Relaxed structures from a DFT study of these cases:
- an O vacancy with added F near the interface of HfO2 on Si(001)
- an O vacancy near the interface of HfO2 on Si(001)

They can include metastable forms and reference structures, such as a clean host or a free molecule. Learned potentials proposed many of the starting structures, and made any amorphous part.

A periodic cell (FH4Hf39O89Si104, charge -1), relaxed in r2SCAN:
237
Lattice="10.8885 0 0 0 10.8885 0 -0.3885 -0.5417 31.6355" pbc="T T T"
O 1.338 9.35 0.157
O 1.184 4.14 0.279
Si 7.636 8.39 0.378
Si 0.162 10.477 0.382
Si 5.359 10.714 0.433
Si 2.413 3.08 0.526
Si 10.871 5.194 0.644
Si 7.447 3.184 0.727
Si 5.833 4.982 0.705
Si 2.398 8.221 0.688
Si 1.236 1.317 1.661
Si 9.328 9.484 1.687
Si 6.534 1.347 1.843
Si 9.3 4.035 1.918
Si 3.977 4.116 1.917
Si 6.695 6.8 1.889
Si 3.926 9.506 1.882
Si 1.14 6.751 1.968
Si 8.014 -0.011 3.108
Si 10.726 2.609 3.132
Si 2.544 0.022 3.17
Si 5.282 8.13 3.226
Si 10.627 8.159 3.199
Si 5.216 2.671 3.282
Si 2.589 5.449 3.271
Si 8.048 5.478 3.291
Si 9.355 1.315 4.539
Si 1.186 4.021 4.524
Si 1.154 9.532 4.522
Si 6.663 9.524 4.525
Si 3.867 1.324 4.622
Si 6.626 4.075 4.577
Si 3.911 6.815 4.625
Si 9.378 6.812 4.652
Si 5.284 -0.033 5.918
Si 10.697 -0.024 5.926
Si 2.515 2.7 5.95
Si 8.003 2.699 5.909
Si 10.753 5.406 5.927
Si 2.517 8.179 5.925
Si 7.981 8.176 5.944
Si 5.269 5.431 5.958
Si 1.156 1.343 7.302
Si 6.632 1.342 7.289
Si 3.892 4.063 7.302
Si 9.364 4.064 7.276
Si 1.197 6.781 7.307
Si 6.63 6.812 7.305
Si 3.905 9.514 7.283
Si 9.344 9.515 7.31
Si 2.545 -0.011 8.635
Si 8.011 5.441 8.63
Si 7.982 -0.016 8.672
Si 5.259 2.701 8.652
Si 10.703 2.714 8.664
Si 2.553 5.422 8.681
Si 10.701 8.142 8.657
Si 5.249 8.155 8.664
Si 3.878 1.346 10.022
Si 9.343 1.358 10.021
Si 1.184 4.056 10.046
Si 6.635 4.093 9.975
Si 3.922 6.778 10.039
Si 9.356 6.777 10.036
Si 1.194 9.509 9.992
Si 6.595 9.524 10.041
Si 10.745 0.006 11.345
Si 7.972 2.747 11.343
Si 5.225 0.012 11.407
Si 2.533 2.686 11.426
Si 5.289 5.405 11.391
Si 10.737 5.434 11.412
Si 2.539 8.142 11.36
Si 7.941 8.114 11.373
Si 9.344 9.52 12.611
Si 6.551 1.48 12.713
Si 9.352 4.057 12.732
Si 3.851 9.502 12.746
Si 1.172 1.324 12.817
Si 3.93 4.048 12.763
Si 1.256 6.772 12.774
Si 6.609 6.753 12.806
Si 7.984 0.079 13.852
Si 10.697 8.175 13.979
Si 10.711 2.754 14.144
Si 8.015 5.371 14.147
Si 5.178 8.124 14.111
Si 2.534 -0.057 14.191
Si 2.654 5.394 14.173
Si 5.216 2.754 14.26
Si 6.627 9.631 15.153
Si 9.244 1.347 15.348
Si 9.464 6.756 15.382
Si 1.279 4.027 15.528
Si 1.103 9.434 15.481
Si 3.853 1.305 15.618
Si 6.656 4.127 15.662
Si 3.949 6.773 15.673
Si 8.052 8.308 16.368
Si 10.278 10.585 16.616
Si 0.324 5.828 16.709
Si 1.966 7.602 16.685
Si 5.501 0.023 16.762
Si 2.057 2.208 16.844
Si 7.671 2.329 16.824
Si 5.82 5.938 17.044
O 6.793 7.419 17.102
O 9.091 9.43 17.151
O 6.584 1.162 17.314
H 8.357 2.832 18.038
O 5.014 9.894 17.976
O 10.395 0.32 18.136
F 4.377 4.047 18.121
H 2.125 8.004 18.101
O -0.083 5.409 18.215
O 2.441 2.513 18.467
O 5.885 5.948 18.693
Hf 5.95 8.059 19.172
O 7.743 8.821 19.223
Hf 0.957 1.383 19.341
Hf 9.118 10.216 19.412
O 1.675 10.311 19.473
O 3.891 7.949 19.62
Hf 3.657 10.057 19.701
O 10.537 2.816 19.763
O 8.012 0.937 19.896
O 4.288 1.111 19.917
Hf 3.894 3.267 19.91
O 8.54 6.131 19.859
Hf 10.098 4.826 19.969
O 5.981 3.053 20.1
O 10.161 8.7 20.231
O 2.485 4.615 20.461
Hf 6.827 4.971 20.497
O 5.535 9.779 20.604
O 8.496 3.77 20.678
O 10.459 0.349 20.807
Hf 6.187 1.084 20.767
O 6.523 7.289 20.935
O 4.828 5.15 21.048
O 1.994 1.936 21.051
Hf 3.304 6.617 21.127
Hf 8.51 7.79 21.198
Hf 9.228 2.001 21.392
Hf 0.833 9.568 21.443
O 0.363 5.236 21.523
O 1.506 7.631 21.559
O 2.905 10.099 21.608
O 7.899 9.767 21.703
O 7.334 1.979 22.213
O 3.956 2.947 22.166
Hf 1.712 3.753 22.229
O 9.156 6.244 22.424
O 4.351 7.715 22.351
O 6.885 4.896 22.53
O 5.247 0.539 22.603
Hf 3.231 0.927 22.649
O -0.205 2.817 22.561
Hf 5.794 8.997 22.626
O 10.184 8.626 22.769
O 3.018 5.46 22.919
Hf 0.191 6.709 22.983
Hf 4.962 4.507 23.174
O 0.969 -0.344 23.308
O 7.498 7.942 23.281
O 9.221 0.795 23.402
O 2.058 2.217 23.683
Hf 8.687 9.752 23.665
Hf 7.841 5.974 24.026
Hf 0.224 1.469 24.082
Hf 6.821 1.462 24.094
O 0.878 5.014 24.07
O 6.773 10.331 24.202
O 1.629 7.713 24.333
O 5.84 3.169 24.396
O 3.287 -0.24 24.455
O 5.723 5.975 24.502
O 5.045 8.607 24.712
O 9.944 6.631 24.834
Hf 2.62 5.995 24.938
O 3.643 4.243 25.056
O 8.55 4.379 25.223
Hf 1.644 9.586 25.208
O 0.256 2.848 25.539
O 5.238 1.242 25.64
O 8.873 9.596 25.672
O 0.748 0.403 25.806
O 8.011 1.49 25.781
Hf 10.533 4.793 25.761
O 7.665 6.994 25.861
Hf 4.726 10.232 25.866
Hf 5.694 7.252 26.06
Hf 4.447 2.974 26.293
O 3.678 6.848 26.468
Hf 9.422 7.761 26.549
O 1.429 5.654 26.551
O 0.352 8.71 26.717
O 3.037 9.485 26.774
Hf 7.841 3.263 26.889
O 5.969 4.147 26.879
O 6.246 9.206 27.017
Hf 8.017 -0.151 27.3
O 2.567 2.67 27.302
Hf 0.514 1.817 27.351
O 9.814 3.377 27.377
O 9.922 5.988 27.514
O 9.837 0.486 27.85
O 4.492 0.304 27.951
O 7.13 1.683 28.045
Hf 2.364 6.669 28.103
O 6.129 6.719 28.089
O 8.903 8.887 28.198
O 1.446 0.213 28.561
O 3.712 5.287 28.649
O 7.842 4.318 28.746
Hf -0.062 9.71 28.663
O 4.766 2.942 28.791
Hf 3.126 9.922 28.801
Hf 5.873 4.875 28.865
Hf 10.16 4.631 29.018
O 1.648 8.448 28.991
O 0.593 2.973 29.079
Hf 2.574 3.601 29.111
Hf 6.372 8.463 29.146
O 6.944 -0.468 29.187
O 1.25 5.364 29.186
O 4.389 8.429 29.231
Hf 5.641 1.145 29.27
O 7.486 7.367 30.488
O 10.211 10.223 30.501
O 4.428 -0.036 30.655
O 2.797 2.445 30.738
O 5.376 4.886 30.788
H 7.283 2.296 30.891
O 9.792 5.13 30.905
H 2.667 6.996 31.174
O 6.086 9.024 31.601

A periodic cell (FH4Hf39O89Si104, charge -1), relaxed in r2SCAN:
237
Lattice="10.8885 0 0 0 10.8885 0 -0.3885 -0.5417 31.6355" pbc="T T T"
O 1.33 9.334 0.156
O 1.189 4.134 0.281
Si 7.642 8.381 0.382
Si 0.165 10.47 0.388
Si 5.371 10.716 0.429
Si 2.41 3.067 0.536
Si 10.87 5.183 0.648
Si 7.448 3.172 0.734
Si 5.833 4.968 0.715
Si 2.398 8.21 0.683
Si 1.238 1.304 1.669
Si 9.331 9.473 1.69
Si 6.541 1.334 1.849
Si 9.303 4.021 1.921
Si 3.978 4.099 1.923
Si 6.697 6.789 1.89
Si 3.932 9.498 1.87
Si 1.144 6.739 1.966
Si 8.017 -0.027 3.111
Si 10.725 2.594 3.137
Si 2.55 0.005 3.169
Si 5.28 8.117 3.222
Si 10.629 8.144 3.198
Si 5.217 2.653 3.284
Si 2.587 5.433 3.27
Si 8.049 5.464 3.292
Si 9.356 1.297 4.54
Si 1.187 4.005 4.525
Si 1.156 9.515 4.519
Si 6.663 9.508 4.523
Si 3.87 1.306 4.623
Si 6.626 4.058 4.575
Si 3.911 6.799 4.621
Si 9.38 6.796 4.651
Si 5.285 -0.052 5.916
Si 10.698 -0.044 5.923
Si 2.516 2.682 5.948
Si 8.001 2.68 5.907
Si 10.753 5.388 5.925
Si 2.515 8.159 5.921
Si 7.982 8.159 5.942
Si 5.265 5.41 5.954
Si 1.156 1.322 7.296
Si 6.632 1.321 7.286
Si 3.89 4.042 7.304
Si 9.362 4.043 7.27
Si 1.196 6.762 7.304
Si 6.629 6.79 7.294
Si 3.905 9.492 7.276
Si 9.345 9.496 7.31
Si 2.544 -0.034 8.625
Si 8.007 5.421 8.617
Si 7.981 -0.037 8.671
Si 5.26 2.676 8.652
Si 10.7 2.692 8.655
Si 2.547 5.401 8.682
Si 5.246 8.127 8.651
Si 10.701 8.12 8.656
Si 3.877 1.315 10.014
Si 9.344 1.341 10.017
Si 1.171 4.034 10.042
Si 6.637 4.076 9.967
Si 3.921 6.755 10.035
Si 9.35 6.752 10.026
Si 1.2 9.487 9.987
Si 6.593 9.488 10.025
Si 10.746 -0.019 11.335
Si 7.978 2.739 11.338
Si 5.22 -0.038 11.388
Si 2.529 2.662 11.407
Si 5.288 5.381 11.384
Si 10.716 5.407 11.41
Si 2.541 8.118 11.359
Si 7.936 8.083 11.365
Si 9.344 9.49 12.593
Si 6.55 1.438 12.658
Si 3.922 4.021 12.743
Si 1.173 1.304 12.8
Si 9.333 4.051 12.763
Si 1.24 6.749 12.756
Si 6.608 6.721 12.806
Si 3.864 9.458 12.759
Si 7.983 0.058 13.81
Si 10.68 8.141 13.97
Si -0.164 2.737 14.138
Si 2.635 5.37 14.145
Si 5.206 8.084 14.134
Si 2.536 -0.081 14.169
Si 5.208 2.679 14.192
Si 7.986 5.364 14.195
Si 6.663 9.609 15.133
Si 9.246 1.324 15.306
Si 9.452 6.757 15.414
Si 1.109 9.412 15.446
Si 1.292 4.005 15.533
Si 3.862 1.268 15.595
Si 6.593 4.022 15.612
Si 3.927 6.727 15.656
Si 8.104 8.368 16.415
Si 10.334 -0.271 16.582
Si 5.517 -0.008 16.737
Si 0.333 5.82 16.693
Si 1.966 7.592 16.661
Si 7.675 2.286 16.786
Si 2.139 2.229 16.886
Si 5.29 5.337 17.136
O 9.159 9.485 17.188
O 6.603 1.119 17.308
O 6.932 7.718 17.296
F 4.231 4.238 17.764
H 8.365 2.824 17.984
O 5.003 9.905 17.972
O 10.488 0.384 18.083
H 2.13 8.003 18.076
O -0.029 5.417 18.215
O 2.592 2.553 18.499
O 5.893 5.849 18.57
Hf 6.003 8.027 19.064
Hf 1.032 1.426 19.315
Hf 9.219 10.235 19.343
O 7.744 8.947 19.413
O 1.699 10.337 19.5
O 3.925 7.901 19.583
Hf 3.689 10.013 19.702
O 10.595 2.837 19.763
O 8.072 0.911 19.882
O 8.598 6.16 19.866
O 4.321 1.066 19.989
O 5.968 3.03 20.013
Hf 10.129 4.856 19.959
Hf 3.909 3.196 20.126
O 10.147 8.738 20.301
O 2.492 4.618 20.498
Hf 6.849 4.979 20.454
O 8.515 3.774 20.63
O 5.517 9.751 20.621
O 10.504 0.385 20.779
Hf 6.242 0.965 20.769
O 6.541 7.163 20.804
O 4.833 5.095 21.034
O 2.071 1.993 21.052
Hf 3.339 6.633 21.135
Hf 8.423 7.849 21.191
Hf 9.244 2.013 21.357
O 0.35 5.277 21.544
Hf 0.86 9.609 21.457
O 1.526 7.66 21.576
O 2.941 10.083 21.625
O 7.685 9.874 21.876
O 7.34 1.969 22.181
O 4.037 2.911 22.215
Hf 1.681 3.803 22.26
O 4.42 7.697 22.334
O 9.153 6.337 22.437
O 6.914 4.938 22.501
O 5.269 0.5 22.641
O -0.213 2.835 22.559
Hf 3.223 0.908 22.684
Hf 5.737 9.108 22.719
O 10.19 8.728 22.843
O 3.052 5.453 22.935
Hf 0.181 6.77 22.992
Hf 5.018 4.531 23.197
O 1.057 -0.263 23.278
O 7.44 7.967 23.278
O 9.23 0.784 23.409
O 2.058 2.255 23.676
Hf 8.646 9.765 23.716
Hf 7.845 6.01 24.021
Hf 0.226 1.488 24.079
Hf 6.812 1.499 24.081
O 0.881 5.05 24.063
O 1.653 7.736 24.346
O 5.978 3.246 24.395
O 6.696 10.367 24.412
O 3.319 -0.235 24.466
O 5.733 5.995 24.511
O 4.994 8.596 24.742
O 9.954 6.664 24.847
Hf 2.634 6 24.941
O 3.671 4.244 25.083
O 8.562 4.419 25.218
Hf 1.678 9.6 25.229
O 0.265 2.868 25.538
O 5.164 1.337 25.598
O 8.871 9.618 25.712
O 0.748 0.413 25.797
O 8.009 1.519 25.774
Hf 10.535 4.813 25.762
O 7.666 7.03 25.861
Hf 4.801 10.28 25.863
Hf 5.689 7.262 26.085
Hf 4.405 2.999 26.383
O 1.43 5.659 26.549
O 3.677 6.839 26.49
Hf 9.427 7.776 26.567
O 0.362 8.724 26.725
O 3.074 9.497 26.766
Hf 7.82 3.291 26.85
O 5.957 4.186 26.895
O 6.247 9.207 27.045
Hf 8.024 -0.129 27.309
O 2.532 2.695 27.335
Hf 0.5 1.832 27.352
O 9.795 3.386 27.362
O 9.919 5.999 27.517
O 4.515 0.331 27.933
O 9.84 0.5 27.861
O 7.123 1.708 28.032
Hf 2.347 6.668 28.11
O 6.125 6.736 28.111
O 8.914 8.9 28.22
O 1.455 0.225 28.551
O 7.844 4.334 28.745
O 3.694 5.294 28.677
Hf -0.051 9.723 28.674
O 4.75 2.957 28.774
Hf 3.14 9.933 28.774
Hf 5.873 4.892 28.876
Hf 10.115 4.63 29.018
O 1.662 8.463 28.989
O 0.556 2.979 29.091
Hf 2.532 3.62 29.147
O 6.954 -0.441 29.192
O 1.223 5.369 29.19
Hf 6.383 8.484 29.164
Hf 5.65 1.168 29.273
O 4.405 8.464 29.255
O 7.495 7.359 30.492
O 10.222 10.236 30.509
O 4.453 -0.011 30.658
O 2.788 2.434 30.742
O 5.373 4.866 30.797
H 7.274 2.287 30.893
O 9.781 5.119 30.914
H 2.662 6.986 31.167
O 6.101 9.024 31.595

A periodic cell (FH4Hf39O89Si104, net moment 1 μB), relaxed in r2SCAN:
237
Lattice="10.8885 0 0 0 10.8885 0 -0.3885 -0.5417 31.6355" pbc="T T T"
O 1.315 9.327 0.154
O 1.186 4.13 0.271
Si 7.633 8.367 0.377
Si 0.156 10.469 0.396
Si 5.353 10.697 0.42
Si 2.407 3.061 0.532
Si 10.869 5.176 0.65
Si 7.438 3.165 0.725
Si 5.823 4.961 0.716
Si 2.384 8.202 0.678
Si 1.234 1.3 1.668
Si 9.319 9.465 1.684
Si 6.529 1.323 1.832
Si 9.297 4.011 1.912
Si 3.97 4.093 1.922
Si 6.69 6.78 1.889
Si 3.92 9.485 1.867
Si 1.138 6.732 1.967
Si 8.005 -0.035 3.1
Si 10.718 2.586 3.131
Si 2.544 -0.002 3.165
Si 5.272 8.108 3.218
Si 10.62 8.137 3.192
Si 5.21 2.642 3.274
Si 2.581 5.426 3.269
Si 8.044 5.453 3.285
Si 9.347 1.288 4.53
Si 1.179 3.998 4.519
Si 1.149 9.507 4.511
Si 6.655 9.5 4.516
Si 3.865 1.297 4.616
Si 6.62 4.047 4.565
Si 3.905 6.79 4.617
Si 9.374 6.787 4.644
Si 5.28 -0.06 5.909
Si 10.689 -0.053 5.913
Si 2.51 2.673 5.938
Si 7.995 2.671 5.897
Si 5.26 5.399 5.945
Si 10.746 5.381 5.918
Si 2.508 8.152 5.913
Si 7.975 8.151 5.932
Si 1.15 1.313 7.283
Si 6.627 1.312 7.278
Si 3.883 4.032 7.294
Si 9.355 4.035 7.26
Si 1.19 6.754 7.296
Si 6.623 6.781 7.282
Si 3.899 9.484 7.267
Si 9.339 9.487 7.3
Si 2.537 -0.042 8.612
Si 5.253 2.667 8.64
Si 10.696 2.683 8.641
Si 8 5.413 8.606
Si 5.242 8.117 8.638
Si 10.695 8.112 8.647
Si 7.976 -0.046 8.661
Si 2.541 5.392 8.67
Si 3.871 1.304 10.001
Si 9.341 1.333 10.003
Si 1.163 4.026 10.029
Si 6.629 4.068 9.953
Si 3.918 6.745 10.02
Si 9.341 6.744 10.015
Si 1.196 9.479 9.975
Si 6.59 9.476 10.013
Si 10.74 -0.028 11.322
Si 7.975 2.733 11.317
Si 2.541 8.109 11.341
Si 5.215 -0.052 11.372
Si 2.524 2.655 11.389
Si 5.287 5.377 11.374
Si 10.706 5.398 11.398
Si 7.93 8.073 11.357
Si 6.554 1.424 12.631
Si 9.34 9.48 12.582
Si 3.917 4.013 12.725
Si 1.231 6.746 12.733
Si 3.869 9.436 12.745
Si 1.171 1.298 12.781
Si 9.314 4.05 12.75
Si 6.604 6.713 12.804
Si 7.975 0.043 13.797
Si 10.677 8.133 13.958
Si 2.531 -0.1 14.137
Si 10.699 2.719 14.108
Si 2.639 5.382 14.116
Si 5.204 8.068 14.14
Si 5.232 2.685 14.156
Si 7.977 5.36 14.202
Si 6.671 9.594 15.135
Si 9.229 1.315 15.294
Si 9.449 6.761 15.414
Si 1.115 9.401 15.428
Si 3.927 1.217 15.521
Si 1.224 4.061 15.468
Si 6.582 4.011 15.622
Si 3.915 6.709 15.663
Si 8.121 8.375 16.427
Si 10.352 -0.262 16.557
Si 5.542 -0.029 16.746
Si 2.314 2.394 16.695
Si 0.317 5.844 16.714
Si 1.966 7.595 16.669
Si 7.675 2.28 16.789
Si 5.259 5.305 17.154
O 9.187 9.51 17.194
O 6.61 1.108 17.322
O 6.969 7.72 17.326
F 4.203 4.186 17.805
O 10.593 0.439 18.032
H 8.374 2.817 17.982
O 5.002 9.895 17.971
H 2.134 8.017 18.079
O -0.025 5.402 18.227
O 2.427 2.406 18.346
O 5.866 5.845 18.57
Hf 6.009 8.04 19.071
Hf 9.249 10.251 19.312
O 7.753 8.993 19.42
Hf 1.009 1.417 19.471
O 1.691 10.318 19.536
O 3.931 7.904 19.587
Hf 3.691 10.014 19.712
O 10.583 2.851 19.788
O 8.096 0.914 19.89
O 4.338 1.078 19.942
O 8.602 6.176 19.866
O 5.986 3.039 20.029
Hf 10.128 4.873 19.985
Hf 3.946 3.189 20.177
O 10.149 8.765 20.298
O 2.495 4.579 20.488
Hf 6.856 4.991 20.468
O 5.515 9.752 20.621
O 8.519 3.794 20.668
O 10.506 0.398 20.791
Hf 6.255 0.935 20.775
O 6.55 7.174 20.799
O 4.833 5.091 21.041
O 2.092 1.984 21.073
Hf 3.35 6.636 21.144
Hf 8.428 7.877 21.197
Hf 9.225 2.025 21.392
Hf 0.874 9.594 21.482
O 0.37 5.295 21.554
O 1.535 7.663 21.585
O 2.962 10.088 21.639
O 7.661 9.901 21.893
O 7.324 1.964 22.191
O 4.054 2.905 22.225
Hf 1.689 3.826 22.29
O 4.429 7.694 22.337
O 9.158 6.353 22.431
O 6.915 4.954 22.51
O 5.264 0.489 22.645
O -0.203 2.844 22.563
Hf 3.223 0.886 22.742
Hf 5.735 9.118 22.748
O 10.192 8.744 22.841
O 3.054 5.455 22.938
Hf 0.182 6.778 23.01
Hf 5.028 4.545 23.222
O 1.079 -0.238 23.273
O 7.45 7.982 23.277
O 9.238 0.796 23.406
O 2.063 2.272 23.687
Hf 8.644 9.778 23.731
Hf 7.857 6.023 24.032
Hf 0.23 1.499 24.094
Hf 6.807 1.505 24.104
O 0.886 5.057 24.07
O 1.654 7.749 24.35
O 5.981 3.256 24.406
O 6.7 10.374 24.426
O 3.32 -0.23 24.494
O 5.745 6.008 24.519
O 4.995 8.609 24.753
O 9.957 6.673 24.85
Hf 2.639 6.014 24.959
O 3.68 4.261 25.093
O 8.569 4.431 25.225
Hf 1.676 9.597 25.269
O 0.274 2.879 25.547
O 5.158 1.345 25.606
O 8.88 9.63 25.719
O 0.745 0.42 25.802
O 8.014 1.529 25.776
Hf 10.541 4.822 25.778
O 7.674 7.049 25.86
Hf 4.8 10.287 25.898
Hf 5.698 7.273 26.099
Hf 4.409 3.011 26.402
O 3.685 6.855 26.494
O 1.436 5.682 26.559
Hf 9.431 7.785 26.583
O 0.368 8.729 26.735
O 3.071 9.507 26.788
Hf 7.828 3.299 26.864
O 5.967 4.195 26.901
O 6.248 9.211 27.056
Hf 8.031 -0.125 27.326
O 2.536 2.706 27.343
Hf 0.505 1.842 27.367
O 9.804 3.399 27.368
O 9.92 6.007 27.522
O 4.519 0.331 27.947
O 9.842 0.513 27.871
O 7.122 1.709 28.035
Hf 2.371 6.69 28.132
O 6.138 6.74 28.113
O 8.92 8.913 28.226
O 1.456 0.237 28.558
O 3.707 5.298 28.674
Hf -0.048 9.736 28.695
O 4.758 2.959 28.771
O 7.851 4.334 28.752
Hf 3.142 9.948 28.816
Hf 5.884 4.899 28.886
Hf 10.127 4.642 29.029
O 1.657 8.48 29.008
O 0.563 2.991 29.097
O 6.95 -0.441 29.203
Hf 2.54 3.632 29.156
O 1.234 5.384 29.193
O 4.378 8.43 29.229
Hf 6.365 8.484 29.181
Hf 5.657 1.174 29.287
O 7.485 7.346 30.485
O 10.217 10.252 30.518
O 4.425 -0.045 30.639
O 2.794 2.431 30.741
O 5.361 4.864 30.798
H 7.259 2.286 30.879
O 9.783 5.128 30.919
H 2.647 6.981 31.159
O 6.081 9.005 31.572

A periodic cell (FH4Hf39O89Si104, charge +1), relaxed in r2SCAN:
237
Lattice="10.8885 0 0 0 10.8885 0 -0.3885 -0.5417 31.6355" pbc="T T T"
O 1.326 9.347 0.147
O 1.205 4.146 0.252
Si 7.635 8.364 0.373
Si 0.16 10.48 0.405
Si 5.349 10.688 0.423
Si 2.415 3.067 0.53
Si -0.006 5.182 0.65
Si 7.444 3.17 0.717
Si 5.827 4.965 0.72
Si 2.386 8.213 0.675
Si 1.243 1.31 1.669
Si 9.323 9.468 1.68
Si 6.536 1.324 1.82
Si 9.31 4.013 1.905
Si 3.976 4.098 1.921
Si 6.698 6.783 1.889
Si 3.924 9.486 1.873
Si 1.145 6.741 1.964
Si 8.013 -0.028 3.095
Si 10.732 2.596 3.132
Si 2.554 0.01 3.165
Si 5.286 8.115 3.217
Si 10.628 8.146 3.189
Si 5.223 2.648 3.268
Si 2.592 5.437 3.264
Si 8.061 5.459 3.278
Si 9.359 1.295 4.524
Si 1.195 4.009 4.517
Si 1.159 9.518 4.505
Si 6.669 9.508 4.515
Si 3.881 1.308 4.613
Si 6.637 4.055 4.556
Si 3.918 6.799 4.612
Si 9.387 6.794 4.64
Si 5.296 -0.048 5.905
Si 10.704 -0.042 5.908
Si 2.532 2.689 5.936
Si 8.013 2.682 5.89
Si 5.28 5.412 5.933
Si 10.764 5.393 5.914
Si 2.523 8.166 5.904
Si 7.991 8.158 5.93
Si 1.169 1.327 7.273
Si 6.648 1.325 7.27
Si 9.376 4.044 7.252
Si 3.914 4.051 7.287
Si 1.21 6.77 7.287
Si 6.638 6.789 7.281
Si 3.913 9.498 7.258
Si 9.356 9.496 7.295
Si 2.556 -0.025 8.604
Si 5.285 2.688 8.635
Si 10.722 2.699 8.634
Si 8.019 5.416 8.6
Si 5.26 8.14 8.63
Si 10.716 8.125 8.641
Si 7.997 -0.032 8.653
Si 2.573 5.417 8.656
Si 3.894 1.33 9.982
Si 9.37 1.341 9.991
Si 1.203 4.046 10.007
Si 6.669 4.067 9.968
Si 3.941 6.773 10.014
Si 9.358 6.751 9.998
Si 1.211 9.501 9.969
Si 6.604 9.502 10.008
Si -0.13 -0.009 11.325
Si 8.027 2.722 11.337
Si 2.563 8.148 11.335
Si 7.947 8.088 11.333
Si 5.237 -0.002 11.366
Si 2.558 2.678 11.376
Si 5.314 5.398 11.354
Si 10.74 5.41 11.365
Si 9.344 9.494 12.569
Si 6.595 1.431 12.667
Si 3.955 4.035 12.706
Si 9.404 4.038 12.739
Si 1.234 6.78 12.699
Si 3.877 9.507 12.733
Si 1.198 1.331 12.77
Si 6.634 6.728 12.779
Si 7.982 0.004 13.846
Si 10.683 8.161 13.939
Si 2.643 5.414 14.047
Si 8.045 5.348 14.125
Si 5.211 8.116 14.077
Si 2.54 -0.033 14.154
Si -0.122 2.715 14.162
Si 5.31 2.77 14.164
Si 6.667 9.541 15.206
Si 9.238 1.303 15.313
Si 9.483 6.73 15.366
Si 1.07 9.47 15.41
Si 4.003 1.287 15.487
Si 1.321 4.115 15.485
Si 3.795 6.874 15.525
Si 6.719 4.094 15.636
Si 8.085 8.214 16.452
Si 1.905 7.691 16.633
Si 10.251 10.55 16.575
Si 5.549 0.001 16.748
Si 0.339 5.87 16.721
Si 7.71 2.294 16.788
Si 2.766 2.761 16.799
O 4.622 6.234 16.808
O 9.13 9.38 17.203
O 6.62 1.135 17.319
Si 6.078 5.705 17.411
O 6.948 7.308 17.353
F 3.806 3.599 17.826
O 1.973 1.944 17.93
H 8.409 2.801 17.995
H 2.223 8.095 18.02
O 4.981 9.909 17.96
O 10.483 0.335 18.064
O -0.03 5.41 18.226
Hf 5.909 8.146 19.144
O 7.696 8.949 19.319
Hf 9.191 10.22 19.352
Hf 0.92 1.354 19.472
O 3.875 7.928 19.606
O 1.61 10.247 19.57
Hf 3.61 10.057 19.695
O 10.538 2.824 19.792
O 8.055 0.902 19.898
O 4.305 1.096 19.885
O 8.575 6.126 19.87
Hf 10.121 4.839 19.974
O 5.996 3.005 20.078
Hf 3.96 3.2 20.276
O 10.078 8.716 20.335
O 2.478 4.574 20.482
Hf 6.865 4.931 20.492
O 5.482 9.742 20.579
O 8.517 3.772 20.72
O 6.49 7.119 20.714
O 10.445 0.352 20.818
Hf 6.225 0.939 20.771
O 2.098 2.009 21.005
O 4.823 5.076 21
Hf 3.321 6.63 21.156
Hf 8.378 7.821 21.194
Hf 9.197 1.993 21.423
Hf 0.842 9.564 21.502
O 0.338 5.282 21.55
O 1.518 7.642 21.596
O 2.949 10.078 21.627
O 7.659 9.845 21.839
O 7.296 1.93 22.212
O 4.056 2.89 22.272
Hf 1.65 3.82 22.291
O 4.431 7.678 22.333
O 9.134 6.356 22.438
O 6.891 4.956 22.525
O 5.225 0.455 22.621
O -0.225 2.829 22.565
Hf 3.185 0.855 22.77
Hf 5.7 9.126 22.778
O 3.042 5.443 22.935
O 10.204 8.739 22.886
Hf 0.162 6.766 23.025
O 1.089 -0.22 23.255
Hf 5.014 4.546 23.264
O 7.408 7.961 23.252
O 9.228 0.773 23.402
O 2.033 2.272 23.667
Hf 8.626 9.759 23.723
Hf 0.209 1.491 24.108
Hf 6.791 1.498 24.136
O 0.872 5.048 24.07
Hf 7.846 6.015 24.057
O 5.965 3.254 24.427
O 1.645 7.74 24.35
O 6.696 10.364 24.389
O 3.306 -0.237 24.504
O 5.736 6.008 24.537
O 4.981 8.618 24.761
O 9.94 6.66 24.855
Hf 2.623 6.01 24.974
O 3.674 4.261 25.105
O 8.557 4.423 25.234
Hf 1.655 9.58 25.294
O 5.15 1.332 25.619
O 0.27 2.874 25.552
O 8.865 9.625 25.709
O 0.732 0.411 25.8
O 8.009 1.524 25.776
Hf 10.533 4.816 25.793
O 7.663 7.063 25.855
Hf 4.765 10.283 25.935
Hf 5.688 7.279 26.118
Hf 4.411 3.011 26.421
O 3.673 6.863 26.493
O 1.427 5.686 26.567
Hf 9.423 7.785 26.593
O 0.356 8.723 26.734
O 3.045 9.513 26.805
Hf 7.825 3.297 26.889
O 5.97 4.199 26.906
O 6.231 9.214 27.055
Hf 8.025 -0.132 27.335
O 2.535 2.705 27.348
Hf 0.503 1.84 27.379
O 9.805 3.401 27.373
O 9.906 6.007 27.526
O 9.833 0.515 27.872
O 4.501 0.325 27.966
O 7.108 1.699 28.033
O 6.139 6.744 28.116
Hf 2.38 6.7 28.151
O 8.912 8.919 28.225
O 1.445 0.239 28.563
O 3.71 5.294 28.668
Hf -0.061 9.741 28.715
O 4.759 2.956 28.765
O 7.848 4.327 28.761
Hf 5.882 4.902 28.897
Hf 3.127 9.953 28.858
Hf 10.133 4.647 29.041
O 1.638 8.487 29.015
O 0.563 2.993 29.1
O 6.937 -0.446 29.205
Hf 2.538 3.633 29.165
O 1.236 5.39 29.195
O 4.344 8.4 29.203
Hf 6.34 8.481 29.202
Hf 5.651 1.173 29.302
O 7.478 7.341 30.477
O 10.209 10.264 30.525
O 4.405 -0.072 30.63
O 2.804 2.423 30.736
O 5.354 4.867 30.8
H 7.252 2.296 30.865
O 9.788 5.139 30.921
H 2.651 6.997 31.152
O 6.069 8.993 31.552
